Relaxed structures from a DFT study of ZnEt2 adsorbed on Mo(110), with half a layer of O in threefold hollows (2×1)

They can include metastable forms and reference structures, such as a clean host or a free molecule. Learned potentials proposed many of the starting structures, and made any amorphous part.

A slab (C4H10Mo64O8Zn), relaxed in rev-vdW-DF2 with the first 32 atoms held:
87
Lattice="10.9054 0 0 -3.6351 10.2817 0 0 0 32.0416" pbc="T T F"
Mo 0.909 1.286 5.007
Mo 3.635 1.286 5.007
Mo 6.361 1.286 5.007
Mo 9.088 1.286 5.007
Mo 0 3.856 5.007
Mo 2.727 3.856 5.007
Mo 5.453 3.856 5.007
Mo 8.179 3.856 5.007
Mo -0.909 6.426 5.007
Mo 1.817 6.426 5.007
Mo 4.544 6.426 5.007
Mo 7.27 6.426 5.007
Mo -1.817 8.997 5.007
Mo 0.909 8.997 5.007
Mo 3.635 8.997 5.007
Mo 6.361 8.997 5.007
Mo 0 0 7.232
Mo 2.727 0 7.232
Mo 5.453 0 7.232
Mo 8.179 0 7.232
Mo -0.909 2.57 7.232
Mo 1.817 2.57 7.232
Mo 4.544 2.57 7.232
Mo 7.27 2.57 7.232
Mo -1.817 5.141 7.232
Mo 0.909 5.141 7.232
Mo 3.635 5.141 7.232
Mo 6.361 5.141 7.232
Mo -2.727 7.711 7.232
Mo 0 7.711 7.232
Mo 2.727 7.711 7.232
Mo 5.453 7.711 7.232
Mo 3.618 1.303 9.438
Mo 9.07 1.308 9.433
Mo 2.708 3.871 9.445
Mo 8.156 3.866 9.432
Mo 7.253 6.442 9.429
Mo 6.342 9.011 9.429
Mo 0.892 1.291 9.477
Mo 6.347 1.293 9.498
Mo -0.009 3.864 9.489
Mo 5.455 3.86 9.489
Mo -0.924 6.423 9.484
Mo 4.536 6.447 9.488
Mo 1.795 6.451 9.459
Mo -1.818 8.999 9.489
Mo 0.901 8.995 9.471
Mo 3.635 9.005 9.508
Mo 5.333 0.108 11.647
Mo 10.796 0.108 11.621
Mo 9.892 2.67 11.644
Mo 3.51 5.26 11.633
Mo 8.977 5.251 11.632
Mo 8.07 7.799 11.631
Mo 1.822 2.55 11.704
Mo 4.438 2.638 11.67
Mo 7.282 2.559 11.701
Mo 0.894 5.121 11.703
Mo 6.361 5.114 11.692
Mo 5.455 7.689 11.691
Mo -0.92 10.271 11.695
Mo 4.558 10.257 11.69
Mo 0.027 7.719 11.757
Mo 2.61 7.743 11.783
O 1.296 0.905 12.841
O 6.794 0.928 12.832
O 4.978 6.059 12.85
O -1.469 8.649 12.833
O 0.4 3.483 12.856
O 5.882 3.479 12.858
O -0.526 6.029 12.856
O 4.126 8.662 12.867
C 1.495 8.168 13.718
H 0.401 8.202 13.911
Zn 3.181 3.528 13.951
H 1.836 9.188 13.984
H 1.58 6.173 14.603
H 3.166 6.996 14.566
C 2.084 7.146 14.701
H 4.817 5.513 15.679
H 1.935 7.494 15.738
C 3.397 3.853 15.879
H 5.585 3.93 15.851
H 2.536 4.454 16.21
C 4.73 4.538 16.181
H 3.323 2.869 16.368
H 4.849 4.713 17.264

A slab (C4H10Mo64O8Zn), relaxed in vdW-DF2 with the first 32 atoms held:
87
Lattice="11.1831 0 0 -3.7277 10.5435 0 0 0 32.8576" pbc="T T F"
Mo 0.932 1.318 5.134
Mo 3.727 1.318 5.134
Mo 6.523 1.318 5.134
Mo 9.319 1.318 5.134
Mo 0 3.954 5.134
Mo 2.796 3.954 5.134
Mo 5.592 3.954 5.134
Mo 8.387 3.954 5.134
Mo -0.932 6.59 5.134
Mo 1.864 6.59 5.134
Mo 4.66 6.59 5.134
Mo 7.456 6.59 5.134
Mo -1.864 9.226 5.134
Mo 0.932 9.226 5.134
Mo 3.727 9.226 5.134
Mo 6.523 9.226 5.134
Mo 0 0 7.417
Mo 2.796 0 7.417
Mo 5.592 0 7.417
Mo 8.387 0 7.417
Mo -0.932 2.636 7.417
Mo 1.864 2.636 7.417
Mo 4.66 2.636 7.417
Mo 7.456 2.636 7.417
Mo -1.864 5.272 7.417
Mo 0.932 5.272 7.417
Mo 3.727 5.272 7.417
Mo 6.523 5.272 7.417
Mo -2.796 7.907 7.417
Mo 0 7.907 7.417
Mo 2.796 7.907 7.417
Mo 5.592 7.907 7.417
Mo 0.915 1.322 9.721
Mo 3.705 1.339 9.676
Mo 6.511 1.329 9.735
Mo 9.302 1.343 9.672
Mo -0.003 3.96 9.731
Mo 2.779 3.966 9.693
Mo 5.601 3.961 9.732
Mo 8.364 3.964 9.671
Mo -0.946 6.588 9.727
Mo 1.842 6.617 9.699
Mo 4.649 6.614 9.734
Mo 7.438 6.61 9.67
Mo -1.858 9.227 9.733
Mo 0.931 9.221 9.719
Mo 3.738 9.236 9.75
Mo 6.504 9.239 9.669
Mo 5.454 0.135 11.924
Mo 11.058 0.113 11.919
Mo 10.133 2.729 11.939
Mo 3.576 5.404 11.925
Mo 9.185 5.381 11.925
Mo 8.264 7.994 11.931
Mo 1.903 2.609 12.028
Mo 7.489 2.614 12.002
Mo 4.541 2.681 11.977
Mo 0.924 5.233 11.996
Mo 6.538 5.229 11.991
Mo 5.616 7.876 11.996
Mo -0.924 10.518 11.996
Mo 4.691 10.499 11.992
Mo 0.057 7.901 12.061
Mo 2.655 7.913 12.121
O 1.326 0.909 13.142
O 6.967 0.934 13.124
O -0.552 6.164 13.144
O 5.105 6.201 13.142
O -1.493 8.851 13.128
O 0.403 3.56 13.152
O 6.027 3.557 13.156
O 4.23 8.869 13.174
C 1.568 8.269 14.175
Zn 3.358 3.492 14.401
H 0.486 8.328 14.351
H 1.953 9.262 14.426
H 1.66 6.243 15.011
H 3.221 7.088 15.035
C 2.143 7.213 15.147
H 5.011 5.671 15.926
H 5.869 4.152 16.151
H 1.958 7.527 16.181
C 3.691 3.963 16.333
C 5.014 4.739 16.494
H 2.829 4.543 16.668
H 3.703 3.02 16.884
H 5.185 4.992 17.547
